Relaxed crystal structures

Na2HgGeSe4 (I-42m), relaxed in r2SCAN:
{"group": "I-42m", "cell": {"a": 7.61, "c": 6.814}, "sites": [["Na", "4c", 0, 0.5, 0], ["Hg", "2a", 0, 0, 0], ["Ge", "2b", 0, 0, 0.5], ["Se", "8i", 0.1756, 0.1756, 0.2886]]}

LiZnPS4 (I-4), relaxed in r2SCAN:
{"group": "I-4", "cell": {"a": 5.422, "c": 9.596}, "sites": [["Li", "2a", 0, 0, 0], ["Zn", "2c", 0, 0.5, 0.25], ["P", "2b", 0, 0, 0.5], ["S", "8g", 0.227, 0.2055, 0.3737]]}

LiAlGeS4 (I-4), relaxed in r2SCAN:
{"group": "I-4", "cell": {"a": 5.701, "c": 9.45}, "sites": [["Li", "2d", 0, 0.5, 0.75], ["Al", "2c", 0, 0.5, 0.25], ["Ge", "2b", 0, 0, 0.5], ["S", "8g", 0.2217, 0.2496, 0.3788]]}
